Relaxed point defects in CdMgCu3In3Si4S16 (P-4)

Each is one defect in a periodic cell, named by the atoms that it adds and removes. Nearby atoms may have rearranged, and its site needn't be the most stable one. Unless it was free, the lattice is the bulk crystal's, which may come from another functional.

One S vacancy (Cd4Cu12In12Mg4S63Si16, charge +2), loosely relaxed in r2SCAN:
111
Lattice="11.3301 0 0 0 11.3301 0 0 0 19.4958" pbc="T T T"
Mg 8.509 8.515 0.052
S 1.357 1.537 1.445
S 6.996 1.515 1.428
S 10.01 4.057 1.429
S 4.359 4.082 1.456
S 1.346 7.228 1.451
S 6.952 7.25 1.474
S 4.29 9.792 1.458
S 10.047 9.787 1.484
Si 0.014 2.8 2.491
Si 5.69 2.797 2.491
Si 0.031 8.492 2.53
Si 5.635 8.547 2.513
S 10.01 1.582 3.634
S 7.121 3.99 3.556
S 1.375 4.068 3.568
S 4.309 7.264 3.637
S 9.943 7.278 3.583
S 7.016 9.733 3.624
S 4.326 1.634 3.658
S 1.407 9.635 3.719
In 5.82 5.643 4.772
In 11.247 5.601 4.82
Cu 2.797 2.83 4.876
Cu 8.542 2.795 4.93
Cu 8.507 8.515 4.903
In 5.669 11.327 4.946
In 0.049 11.326 4.963
Cu 2.808 8.24 5.092
S 3.96 4.497 6.101
S 7.279 1.381 6.249
S 7.292 7.03 6.209
S 9.718 9.95 6.241
S 1.627 1.435 6.289
S 9.742 4.269 6.274
S 4.011 9.977 6.26
S 1.317 7.087 6.418
Si 3.199 6.305 6.77
Si 8.486 5.652 7.312
Si 8.497 11.326 7.315
Si 2.829 0.037 7.361
S 9.884 1.214 8.388
S 4.226 1.272 8.432
S 7.112 4.412 8.371
S 9.824 6.932 8.394
S 7.107 10.146 8.429
S 1.438 10.158 8.437
S 4.215 6.954 8.464
In 8.5 2.803 9.686
Cu 5.7 5.622 9.69
In 8.441 8.523 9.747
Cu 11.235 11.274 9.718
Cu 5.664 0.054 9.776
In 2.775 8.559 9.769
Cu 10.881 5.969 10.077
In 3.292 2.074 10.571
S 10.098 4.146 11.035
S 6.835 7.108 11.019
S 1.072 1.337 11.134
S 6.923 1.489 11.098
S 4.488 4.205 11.051
S 1.212 7.105 11.065
S 10.073 9.845 11.077
S 4.44 9.886 11.063
Si 5.643 8.477 12.147
Si 11.304 2.829 12.211
Si 5.805 2.957 12.183
Si 11.306 8.481 12.166
S 4.337 1.708 13.187
S 1.37 4.06 13.224
S 9.93 7.246 13.223
S 4.265 7.265 13.22
S 1.352 9.685 13.246
S 7.045 9.684 13.203
S 9.915 1.636 13.286
S 7.13 4.137 13.3
Cu 2.829 2.856 14.549
In 5.676 11.282 14.525
In 11.31 11.321 14.549
Cu 8.499 2.842 14.639
In 5.661 5.71 14.591
In 11.315 5.664 14.576
Cu 2.814 8.471 14.554
Cu 8.492 8.475 14.553
S 1.611 1.364 15.823
S 4.045 9.961 15.82
S 7.235 1.346 15.86
S 4.064 4.303 15.859
S 9.739 4.307 15.918
S 1.596 7.022 15.872
S 7.273 7.05 15.898
S 9.708 9.949 15.851
Si 2.831 0.004 16.927
Si 8.481 11.307 16.948
Si 2.827 5.659 16.961
Si 8.496 5.678 16.99
S 4.094 1.329 18.002
S 9.745 1.319 18.004
S 1.58 4.324 18.04
S 7.228 4.335 18.039
S 4.091 6.998 18.022
S 1.572 10 17.997
S 7.242 9.974 18.044
S 9.747 7.006 18.078
Cd 0.007 0.005 19.448
Cd 5.643 11.308 19.448
Mg 2.849 2.822 19.485
Mg 8.485 2.808 19.473
Cd 0.005 5.657 19.485
Cd 5.658 5.671 19.476
Mg 2.824 8.503 19.469

One S vacancy (Cd4Cu12In12Mg4S63Si16, charge -2), loosely relaxed in r2SCAN:
111
Lattice="11.3301 0 0 0 11.3301 0 0 0 19.4958" pbc="T T T"
Cd 5.674 0.016 0.036
Mg 2.834 2.824 0.02
Mg 8.46 2.823 0.041
Mg 2.831 8.498 0.002
Cd 5.653 5.655 0.05
S 1.289 7.252 1.425
S 9.966 9.774 1.403
S 1.303 1.59 1.458
S 6.937 1.625 1.536
S 4.297 4.097 1.492
S 9.975 4.091 1.466
S 6.992 7.247 1.465
S 4.346 9.736 1.459
Si 11.283 8.516 2.505
Si 11.305 2.838 2.567
Si 5.658 8.478 2.586
Si 5.597 2.867 2.654
S 1.318 9.78 3.537
S 4.295 7.236 3.645
S 9.923 7.276 3.576
S 4.242 1.642 3.746
S 9.951 1.603 3.655
S 1.319 4.068 3.658
S 6.985 9.738 3.673
S 6.871 4.106 3.819
Cu 2.803 8.542 4.805
Cu 8.476 2.86 4.94
Cu 8.46 8.476 4.927
In 11.314 5.737 4.976
In 11.328 11.314 4.998
In 5.622 0.014 5.063
Cu 2.744 2.885 5.066
In 5.404 5.633 5.275
S 1.531 7.222 6.133
S 3.997 9.896 6.212
S 1.597 1.323 6.318
S 7.331 1.348 6.278
S 9.729 4.286 6.254
S 7.278 7.009 6.274
S 9.715 9.895 6.258
S 3.665 4.372 6.542
Si 8.513 5.653 7.367
Si 2.885 11.294 7.4
Si 8.522 11.281 7.367
Si 2.343 5.845 7.657
S 4.258 1.147 8.415
S 4.113 6.942 8.419
S 9.9 1.147 8.46
S 7.115 4.467 8.453
S 9.948 6.768 8.468
S 1.483 10.097 8.487
S 7.148 10.074 8.451
Cu 0.672 5.494 9.251
In 2.463 3.047 9.352
Cu 5.708 0.005 9.738
In 8.559 2.858 9.718
Cu 5.567 5.698 9.739
In 8.559 8.426 9.698
Cu 0.051 0.02 9.826
In 2.898 8.551 9.824
S 10.448 4.151 10.745
S 6.944 1.487 11.039
S 4.442 4.185 11.02
S 1.262 7.066 11.01
S 6.868 7.134 11.024
S 10.14 9.803 11.06
S 4.496 9.943 11.131
S 1.328 1.28 11.24
Si 0.098 2.749 12.051
Si 5.683 2.894 12.059
Si 0.023 8.402 12.107
Si 5.712 8.522 12.14
S 4.354 1.659 13.222
S 9.927 1.705 13.19
S 1.407 4.012 13.215
S 7.105 4.061 13.198
S 9.959 7.214 13.218
S 4.328 7.311 13.238
S 1.375 9.608 13.244
S 7.099 9.697 13.259
In 0.02 0.04 14.358
In 5.694 0.023 14.477
Cu 2.871 2.828 14.541
In 0.029 5.604 14.491
In 5.694 5.644 14.46
Cu 8.51 2.869 14.558
Cu 2.866 8.475 14.58
Cu 8.562 8.472 14.568
S 1.617 1.342 15.81
S 7.282 7.011 15.848
S 4.092 9.981 15.845
S 9.763 10.028 15.816
S 7.28 1.384 15.851
S 4.096 4.306 15.852
S 9.746 4.3 15.894
S 1.612 6.994 15.856
Si 8.519 0.027 16.924
Si 2.858 5.653 16.943
Si 2.838 11.327 16.92
Si 8.501 5.664 16.956
S 1.599 4.324 18.039
S 9.749 6.998 18.047
S 1.588 10.002 18.027
S 7.249 10.042 18.028
S 4.077 1.317 18.052
S 9.74 1.35 18.063
S 7.242 4.352 18.07
S 4.093 6.981 18.058
Cd 0.009 0.006 19.476
Cd 11.321 5.636 19.482
Mg 8.463 8.5 19.475

One S vacancy (Cd4Cu12In12Mg4S63Si16, charge +1, atomic moments summing to 0.6 μB), loosely relaxed in r2SCAN:
111
Lattice="11.3301 0 0 0 11.3301 0 0 0 19.4958" pbc="T T T"
Cd 0.002 5.653 0.001
Mg 8.532 8.526 0.018
S 7 1.516 1.421
S 4.365 4.069 1.437
S 10.011 4.055 1.43
S 1.332 7.236 1.44
S 6.998 7.26 1.421
S 4.314 9.797 1.427
S 1.357 1.552 1.456
S 10.035 9.777 1.485
Si 0.014 2.812 2.517
Si 5.694 2.796 2.497
Si 0.018 8.484 2.547
Si 5.65 8.521 2.471
S 7.106 4.013 3.544
S 4.303 7.236 3.503
S 4.322 1.628 3.642
S 10.003 1.578 3.63
S 1.363 4.075 3.594
S 9.95 7.243 3.585
S 7.01 9.71 3.61
S 1.403 9.633 3.705
In 5.716 5.61 4.788
Cu 8.525 2.803 4.912
Cu 2.822 2.859 4.898
In 11.301 5.636 4.915
Cu 8.5 8.481 4.894
In 5.662 11.316 4.926
In 0.043 11.305 4.953
Cu 2.869 8.246 5.071
S 7.279 1.371 6.232
S 3.973 4.45 6.17
S 7.258 7.006 6.188
S 9.697 9.939 6.234
S 4.018 9.975 6.25
S 1.628 1.416 6.264
S 9.71 4.266 6.271
S 1.329 7.044 6.467
Si 3.374 6.454 6.637
Si 2.832 0.032 7.345
Si 8.453 5.646 7.303
Si 8.484 11.318 7.311
S 9.875 1.204 8.387
S 4.232 1.286 8.395
S 7.091 4.421 8.401
S 9.794 6.931 8.387
S 7.091 10.159 8.445
S 1.461 10.164 8.457
S 4.154 6.861 8.59
In 8.495 2.808 9.669
In 2.793 8.518 9.747
In 8.426 8.519 9.736
Cu 11.234 11.273 9.717
Cu 5.622 0.076 9.789
Cu 5.701 5.62 9.75
Cu 10.862 5.977 10.069
In 3.322 2.038 10.551
S 10.097 4.145 11.029
S 1.08 1.344 11.121
S 6.925 1.489 11.103
S 4.483 4.178 11.076
S 1.186 7.113 11.073
S 6.853 7.118 11.065
S 10.061 9.85 11.074
S 4.421 9.894 11.081
Si 11.313 2.833 12.196
Si 5.802 2.945 12.199
Si 5.643 8.497 12.151
Si 11.293 8.485 12.162
S 4.342 1.7 13.217
S 1.373 4.061 13.221
S 4.267 7.28 13.229
S 9.92 7.261 13.241
S 1.345 9.689 13.243
S 7.041 9.7 13.222
S 9.92 1.641 13.276
S 7.132 4.135 13.306
In 5.675 11.291 14.544
In 11.312 11.328 14.536
Cu 8.507 2.845 14.632
Cu 2.826 2.857 14.551
In 5.66 5.714 14.583
In 11.318 5.67 14.562
Cu 2.809 8.48 14.554
Cu 8.485 8.488 14.565
S 1.607 1.363 15.825
S 4.039 9.965 15.832
S 7.249 1.355 15.866
S 4.062 4.311 15.857
S 9.743 4.312 15.911
S 1.597 7.021 15.871
S 7.272 7.048 15.901
S 9.716 9.964 15.851
Si 2.823 0.006 16.936
Si 2.828 5.662 16.966
Si 8.501 5.677 16.989
Si 8.496 11.322 16.954
S 4.088 1.339 17.996
S 9.762 1.321 18.019
S 1.577 4.325 18.036
S 7.236 4.336 18.041
S 4.089 6.997 18.029
S 1.568 10.005 18.011
S 7.248 9.984 18.027
S 9.767 7.005 18.056
Cd 5.651 11.322 19.437
Cd 0.01 0.003 19.487
Mg 2.841 2.822 19.489
Mg 8.491 2.81 19.48
Cd 5.665 5.674 19.489
Mg 2.826 8.505 19.482

One S vacancy (Cd4Cu12In12Mg4S63Si16, charge -1, atomic moments summing to 0.7 μB), loosely relaxed in r2SCAN:
111
Lattice="11.3301 0 0 0 11.3301 0 0 0 19.4958" pbc="T T T"
Cd 5.666 0.003 0.033
Mg 2.821 2.827 0.01
Mg 8.465 2.823 0.02
Cd 5.655 5.657 0.015
Mg 2.819 8.497 0.005
Mg 8.464 8.495 0.008
S 9.973 9.771 1.438
S 1.298 1.591 1.464
S 6.936 1.623 1.512
S 4.296 4.107 1.471
S 9.97 4.096 1.457
S 6.964 7.24 1.477
S 1.294 7.256 1.453
S 4.324 9.74 1.471
Si 11.288 8.513 2.539
Si 11.296 2.845 2.558
Si 5.597 2.87 2.616
Si 5.634 8.479 2.589
S 9.919 7.272 3.603
S 1.316 9.75 3.623
S 4.236 1.642 3.707
S 9.939 1.615 3.654
S 1.31 4.081 3.651
S 4.265 7.259 3.685
S 6.982 9.734 3.663
S 6.886 4.102 3.782
Cu 8.465 2.861 4.941
Cu 2.787 8.529 4.932
Cu 8.453 8.479 4.934
In 5.624 0.021 5.009
In 11.298 0.002 5
Cu 2.746 2.874 5.014
In 11.297 5.719 4.985
In 5.448 5.637 5.207
S 1.565 1.377 6.316
S 7.294 1.365 6.277
S 9.708 4.287 6.27
S 7.253 7.023 6.277
S 1.515 7.147 6.251
S 9.687 9.916 6.265
S 4.003 9.967 6.268
S 3.734 4.336 6.487
Si 2.83 0.021 7.402
Si 8.489 5.668 7.366
Si 8.491 11.302 7.363
Si 2.469 5.75 7.634
S 9.884 1.164 8.447
S 7.095 4.458 8.439
S 4.129 6.92 8.435
S 4.177 1.235 8.469
S 9.894 6.782 8.477
S 1.459 10.111 8.466
S 7.117 10.099 8.452
Cu 0.901 5.115 9.29
In 2.615 3.036 9.562
Cu 5.687 0.053 9.742
In 8.564 2.882 9.693
Cu 5.602 5.693 9.735
In 8.537 8.455 9.696
Cu 0.034 0.016 9.805
In 2.885 8.561 9.797
S 10.499 4.16 10.708
S 6.958 1.501 11.031
S 4.46 4.205 11.05
S 1.25 7.074 10.951
S 6.873 7.14 11.021
S 10.129 9.823 11.048
S 1.354 1.333 11.14
S 4.487 9.938 11.108
Si 0.12 2.769 12.05
Si 5.701 2.871 12.088
Si 0.021 8.408 12.074
Si 5.703 8.521 12.133
S 4.358 1.647 13.226
S 9.965 1.691 13.163
S 1.423 4.019 13.212
S 7.102 4.067 13.2
S 9.967 7.218 13.192
S 4.322 7.307 13.224
S 1.372 9.629 13.206
S 7.092 9.703 13.242
In 0.004 0.006 14.41
In 5.698 0.008 14.502
Cu 2.871 2.821 14.547
Cu 8.531 2.863 14.543
In 0.028 5.618 14.491
In 5.692 5.659 14.48
Cu 8.553 8.466 14.544
Cu 2.855 8.49 14.553
S 1.612 1.335 15.809
S 7.298 1.375 15.84
S 4.089 4.311 15.849
S 1.613 7.005 15.838
S 7.289 7.017 15.845
S 4.083 9.975 15.845
S 9.752 9.998 15.825
S 9.753 4.302 15.882
Si 8.519 0.014 16.934
Si 2.849 5.663 16.939
Si 2.835 11.323 16.929
Si 8.509 5.667 16.952
S 1.59 4.339 18.035
S 7.244 4.346 18.046
S 4.086 6.994 18.048
S 1.577 10 18.027
S 7.251 10.03 18.037
S 4.075 1.315 18.051
S 9.75 1.338 18.056
S 9.747 7.002 18.054
Cd 11.324 5.653 19.493
Cd 0.005 11.328 19.49

One Mg vacancy (Cd4Cu12In12Mg3S64Si16, charge -1, atomic moments summing to 0.8 μB), relaxed in r2SCAN:
111
Lattice="11.3301 0 0 0 11.3301 0 0 0 19.4958" pbc="T T T"
Mg 8.498 2.832 0.029
Mg 8.498 8.5 0.002
Cd 0.126 0.098 0.058
Cd 5.543 5.567 0.06
S 1.402 1.67 1.45
S 1.321 7.224 1.433
S 6.966 7.225 1.424
S 4.346 9.772 1.433
S 10.032 9.772 1.424
S 6.992 1.561 1.477
S 4.264 4.005 1.461
S 9.999 4.106 1.48
Si 0.026 2.794 2.487
Si 5.638 2.869 2.49
Si 0.002 8.492 2.496
Si 5.664 8.505 2.496
S 4.305 7.288 3.624
S 9.971 7.282 3.628
S 1.362 9.708 3.624
S 7.026 9.714 3.629
S 4.324 1.611 3.658
S 9.96 1.623 3.65
S 7.036 4.035 3.657
S 1.34 4.051 3.66
In 5.669 0.001 4.927
In 11.328 0.004 4.897
Cu 2.834 2.834 4.914
Cu 8.503 2.832 4.946
In 5.669 5.662 4.897
In 11.329 5.666 4.926
Cu 2.833 8.499 4.926
Cu 8.499 8.5 4.927
S 1.619 1.361 6.246
S 4.049 4.305 6.247
S 7.284 1.366 6.27
S 9.713 4.301 6.269
S 1.612 7.046 6.262
S 7.274 7.041 6.253
S 4.055 9.95 6.263
S 9.724 9.956 6.253
Si 2.831 5.671 7.336
Si 8.488 5.672 7.341
Si 2.836 11.325 7.337
Si 8.509 11.325 7.34
S 4.204 1.217 8.433
S 9.877 1.213 8.441
S 1.463 4.448 8.432
S 7.121 4.455 8.441
S 4.204 6.881 8.438
S 9.867 6.882 8.437
S 1.462 10.116 8.439
S 7.132 10.116 8.438
Cu 5.667 0.003 9.741
In 2.833 2.832 9.749
In 8.498 2.833 9.744
Cu 11.329 5.661 9.74
Cu 5.66 5.667 9.751
In 2.832 8.497 9.752
In 8.499 8.498 9.75
Cu 0.005 11.328 9.751
S 1.219 1.46 11.068
S 6.883 1.46 11.058
S 4.448 4.204 11.067
S 10.115 4.205 11.059
S 1.214 7.118 11.058
S 6.88 7.13 11.061
S 4.452 9.875 11.058
S 10.117 9.866 11.063
Si 5.672 2.833 12.157
Si 11.325 2.83 12.158
Si 5.67 8.507 12.156
Si 11.326 8.486 12.155
S 4.304 1.619 13.248
S 9.951 1.612 13.236
S 7.045 4.051 13.238
S 4.299 7.284 13.231
S 9.957 7.274 13.245
S 1.365 9.707 13.235
S 7.039 9.72 13.245
S 1.363 4.045 13.25
In 5.663 -0.001 14.593
Cu 2.834 2.833 14.579
Cu 8.5 2.833 14.568
In 0.003 5.666 14.593
In 5.667 5.669 14.569
Cu 2.834 8.497 14.554
Cu 8.498 8.497 14.567
In -0.001 11.326 14.571
S 1.606 1.343 15.84
S 4.06 4.322 15.839
S 1.621 7.033 15.845
S 4.042 9.966 15.843
S 7.284 1.362 15.873
S 9.712 4.305 15.873
S 7.28 7.027 15.872
S 9.714 9.968 15.871
Si 2.866 0.029 17.007
Si 8.503 0.002 16.997
Si 2.8 5.638 17.003
Si 8.492 5.665 16.998
S 3.992 1.404 18.044
S 1.674 4.267 18.047
S 4.103 6.993 18.022
S 1.561 10 18.019
S 9.767 1.321 18.063
S 7.228 4.344 18.063
S 9.769 6.964 18.074
S 7.226 10.033 18.074
Cd 5.565 0.129 19.434
Cd 0.097 5.539 19.438
Mg 2.833 8.499 19.473

One Si vacancy (Cd4Cu12In12Mg4S64Si15, charge -4), relaxed in r2SCAN:
111
Lattice="11.3301 0 0 0 11.3301 0 0 0 19.4958" pbc="T T T"
Mg 2.839 2.841 0.011
Mg 8.496 2.823 0.008
S 1.317 1.566 1.445
S 6.959 1.579 1.442
S 4.373 4.088 1.446
S 10.015 4.099 1.444
S 1.314 7.256 1.399
S 10.021 9.743 1.399
S 7.014 7.256 1.458
S 4.324 9.743 1.454
Si 0 2.832 2.535
Si 0.002 8.499 2.514
Si 5.667 8.5 2.546
Si 5.666 2.832 2.572
S 9.976 1.595 3.623
S 1.353 4.069 3.624
S 4.326 7.234 3.628
S 9.978 7.301 3.641
S 1.354 9.696 3.645
S 7.006 9.766 3.628
S 4.328 1.609 3.688
S 7.004 4.054 3.69
Cu 2.808 2.842 4.949
Cu 8.521 2.817 4.95
Cu 2.838 8.442 4.929
Cu 8.494 8.555 4.926
In 0.022 0.003 4.989
In 11.307 5.663 4.988
In 5.69 0.016 5.088
In 5.639 5.649 5.086
S 7.304 7.069 6.216
S 4.026 9.927 6.222
S 1.625 1.359 6.255
S 7.326 1.41 6.337
S 4.002 4.253 6.334
S 9.702 4.307 6.252
S 1.638 6.972 6.282
S 9.69 10.022 6.281
Si 2.9 0.026 7.398
Si 8.426 5.639 7.394
Si 8.533 0.057 7.481
Si 2.794 5.604 7.479
S 9.866 6.954 8.314
S 1.462 10.037 8.314
S 7.198 4.397 8.446
S 4.121 1.266 8.458
S 4.168 6.873 8.484
S 7.16 10.119 8.487
S 9.905 1.251 8.606
S 1.426 4.407 8.605
Cu 5.759 5.662 9.632
Cu 5.565 11.326 9.634
Cu 11.216 5.715 9.727
Cu 0.112 11.269 9.73
In 8.532 8.449 9.771
In 2.794 8.538 9.772
In 9.212 2.162 10.912
In 2.118 3.49 10.915
S 6.793 1.452 10.978
S 4.532 4.213 10.981
S 1.167 7.137 11.022
S 10.161 9.847 11.024
S 1.49 1.131 11.086
S 9.828 4.526 11.077
S 6.875 7.115 11.053
S 4.451 9.873 11.054
Si 5.665 2.833 12.101
Si 5.664 8.495 12.139
Si -0.001 8.491 12.193
S 9.618 1.34 13.237
S 1.702 4.318 13.237
S 4.281 7.293 13.23
S 7.049 9.698 13.228
S 4.301 1.678 13.273
S 7.029 3.991 13.271
S 9.947 7.364 13.316
S 1.385 9.619 13.313
In 0.642 0.691 13.408
In 10.676 4.955 13.397
In 5.707 0.029 14.486
In 5.628 5.638 14.492
Cu 8.407 2.703 14.605
Cu 2.93 2.971 14.61
Cu 2.824 8.388 14.677
Cu 8.514 8.608 14.673
S 1.592 1.399 15.683
S 9.744 4.267 15.687
S 1.558 6.897 15.807
S 7.28 6.996 15.8
S 4.057 10.001 15.8
S 9.78 10.103 15.798
S 7.156 1.345 15.999
S 4.179 4.322 16.002
Si 2.781 0.027 16.818
Si 8.554 5.639 16.82
Si 2.819 5.733 16.908
Si 8.519 11.266 16.902
S 4.007 1.314 18.022
S 7.326 4.353 18.024
S 9.779 6.972 17.958
S 1.557 10.024 17.956
S 9.703 1.332 18.059
S 1.636 4.336 18.064
S 4.113 7.005 18.082
S 7.229 9.991 18.076
Cd 11.327 0.016 19.404
Cd 0.008 5.65 19.406
Mg 2.82 8.532 19.424
Mg 8.517 8.465 19.426
Cd 5.63 11.325 19.443
Cd 5.709 5.669 19.452

One In vacancy (Cd4Cu12In11Mg4S64Si16, charge -3), relaxed in r2SCAN:
111
Lattice="11.3301 0 0 0 11.3301 0 0 0 19.4958" pbc="T T T"
Mg 2.833 2.831 0.001
Cd 5.659 5.675 0.019
Mg 2.834 8.496 0.007
Mg 8.499 8.496 0.002
Cd 0.009 11.317 0.019
S 6.992 1.579 1.445
S 10.006 4.083 1.446
S 1.311 7.235 1.432
S 4.355 9.759 1.431
S 1.327 1.588 1.454
S 4.34 4.073 1.453
S 7.001 7.255 1.457
S 9.996 9.738 1.458
Si 0 2.838 2.566
Si 5.668 2.824 2.564
Si 5.673 8.514 2.557
Si 11.324 8.48 2.558
S 9.984 1.586 3.634
S 7.013 4.076 3.633
S 4.312 7.262 3.599
S 1.355 9.732 3.599
S 4.32 1.596 3.654
S 1.347 4.065 3.655
S 9.998 7.245 3.666
S 6.999 9.748 3.666
Cu 2.835 2.833 4.95
Cu 8.498 2.831 4.904
Cu 2.835 8.498 4.881
Cu 8.498 8.497 4.922
In 0.052 0.005 5.024
In 5.615 5.657 5.021
In 5.624 0.003 5.1
In 0.042 5.658 5.1
S 7.283 7.04 6.249
S 1.673 7.078 6.24
S 3.996 9.912 6.243
S 9.712 9.953 6.25
S 1.645 1.367 6.269
S 7.327 1.379 6.257
S 4.022 4.297 6.269
S 9.668 4.284 6.257
Si 8.524 0.005 7.376
Si 2.92 0.052 7.436
Si 2.747 5.612 7.438
Si 8.47 5.659 7.375
S 4.202 1.292 8.408
S 1.462 4.373 8.408
S 4.196 6.863 8.443
S 9.865 6.861 8.441
S 1.474 10.129 8.444
S 7.131 10.133 8.444
S 9.897 1.203 8.461
S 7.098 4.461 8.461
Cu 5.606 0.071 9.677
Cu 0.054 5.593 9.672
In 2.835 8.495 9.721
In 8.498 8.496 9.738
Cu 0.056 0.053 9.816
In 8.498 2.832 9.768
Cu 5.607 5.6 9.811
S 1.204 7.094 11.03
S 6.871 7.135 11.049
S 4.461 9.9 11.031
S 1.282 1.458 11.08
S 6.869 1.473 11.056
S 4.383 4.208 11.089
S 10.127 4.189 11.057
S 10.126 9.856 11.05
Si 0.05 2.741 12.059
Si 5.619 2.923 12.059
Si 0.002 8.463 12.113
Si 5.665 8.529 12.111
S 4.301 1.65 13.229
S 1.368 4.018 13.226
S 4.293 7.332 13.235
S 9.951 7.277 13.244
S 1.375 9.662 13.234
S 7.045 9.714 13.243
S 9.912 1.665 13.256
S 7.087 3.996 13.259
In 0.006 0.036 14.394
In 5.662 5.626 14.393
In 5.66 0.05 14.468
Cu 2.83 2.835 14.539
In 0.01 5.612 14.466
Cu 8.502 2.831 14.614
Cu 2.834 8.497 14.58
Cu 8.499 8.497 14.566
S 1.596 1.345 15.84
S 4.071 4.319 15.839
S 7.248 6.998 15.831
S 9.75 9.995 15.831
S 7.261 1.353 15.898
S 9.74 4.311 15.899
S 1.59 7.009 15.856
S 4.078 9.984 15.857
Si 2.843 5.666 16.927
Si 8.484 5.672 16.936
Si 2.826 11.328 16.926
Si 8.514 11.321 16.936
S 4.073 1.326 18.04
S 1.595 4.338 18.041
S 4.083 6.992 18.05
S 9.739 7 18.039
S 1.586 10.002 18.049
S 7.259 9.992 18.038
S 9.757 1.309 18.064
S 7.241 4.354 18.065
Cd 5.677 0.007 19.47
Mg 8.499 2.831 19.493
Cd 11.321 5.656 19.472

One In vacancy (Cd4Cu12In11Mg4S64Si16, charge -2, atomic moments summing to 0.8 μB), relaxed in r2SCAN:
111
Lattice="11.3301 0 0 0 11.3301 0 0 0 19.4958" pbc="T T T"
Mg 2.833 2.831 0.001
Mg 8.499 2.831 0
Cd 5.66 5.672 0.016
Mg 2.833 8.496 0.004
Mg 8.499 8.496 0.001
Cd 0.007 11.319 0.016
S 1.316 7.235 1.439
S 4.351 9.758 1.439
S 1.327 1.585 1.458
S 6.991 1.577 1.451
S 4.339 4.076 1.458
S 10.007 4.084 1.45
S 6.998 7.253 1.461
S 9.998 9.74 1.461
Si 0 2.837 2.563
Si 5.667 2.825 2.563
Si 5.672 8.512 2.556
Si 11.325 8.481 2.556
S 9.982 1.59 3.641
S 7.015 4.072 3.641
S 4.31 7.267 3.613
S 1.356 9.725 3.614
S 4.315 1.598 3.655
S 1.352 4.064 3.655
S 9.987 7.249 3.658
S 7.01 9.743 3.658
Cu 8.499 2.831 4.918
Cu 2.834 8.497 4.906
Cu 8.499 8.496 4.925
In 0.044 0.004 5.009
Cu 2.834 2.832 4.956
In 5.624 5.659 5.008
In 0.035 5.668 5.057
In 5.633 11.325 5.057
S 1.636 1.37 6.274
S 7.307 1.38 6.264
S 4.031 4.295 6.275
S 9.691 4.281 6.263
S 7.287 7.04 6.257
S 1.662 7.065 6.26
S 4.005 9.928 6.26
S 9.709 9.954 6.257
Si 8.512 0.004 7.364
Si 2.902 0.052 7.431
Si 2.764 5.613 7.432
Si 8.486 5.659 7.362
S 9.87 6.872 8.441
S 7.126 10.122 8.442
S 9.883 1.202 8.455
S 4.168 1.288 8.462
S 1.501 4.374 8.463
S 7.115 4.462 8.455
S 4.196 6.865 8.451
S 1.471 10.129 8.45
Cu 5.598 0.062 9.66
Cu 0.068 5.601 9.656
In 2.832 8.497 9.726
In 8.5 8.499 9.74
Cu 0.049 0.056 9.825
In 8.499 2.832 9.766
Cu 5.618 5.605 9.824
S 6.87 1.468 11.047
S 10.127 4.196 11.047
S 1.202 7.108 11.032
S 4.466 9.883 11.032
S 1.275 1.464 11.055
S 4.391 4.201 11.059
S 6.883 7.125 11.056
S 10.113 9.873 11.058
Si 0.044 2.758 12.061
Si 5.622 2.906 12.061
Si 0.002 8.48 12.119
Si 5.666 8.514 12.124
S 4.298 1.644 13.219
S 9.922 1.658 13.237
S 1.368 4.021 13.217
S 7.075 4.004 13.238
S 4.29 7.311 13.231
S 9.954 7.285 13.235
S 1.376 9.68 13.23
S 7.046 9.709 13.236
In 11.327 0.031 14.433
In 5.67 5.631 14.434
In 5.659 0.04 14.477
Cu 2.831 2.832 14.533
In 0.008 5.622 14.477
Cu 8.499 2.831 14.592
Cu 2.834 8.497 14.569
Cu 8.5 8.496 14.563
S 1.597 1.35 15.839
S 4.07 4.312 15.838
S 7.25 7.009 15.837
S 9.748 9.983 15.837
S 7.263 1.352 15.884
S 9.734 4.31 15.883
S 1.592 7.012 15.85
S 4.076 9.981 15.85
Si 2.84 5.664 16.927
Si 8.485 5.671 16.937
Si 2.826 11.328 16.927
Si 8.512 11.321 16.936
S 4.075 1.325 18.034
S 1.592 4.336 18.035
S 4.082 6.989 18.044
S 9.742 6.998 18.035
S 1.584 10.003 18.043
S 7.256 9.994 18.034
S 9.755 1.312 18.056
S 7.242 4.35 18.056
Cd 5.673 0.005 19.474
Cd 11.325 5.657 19.475
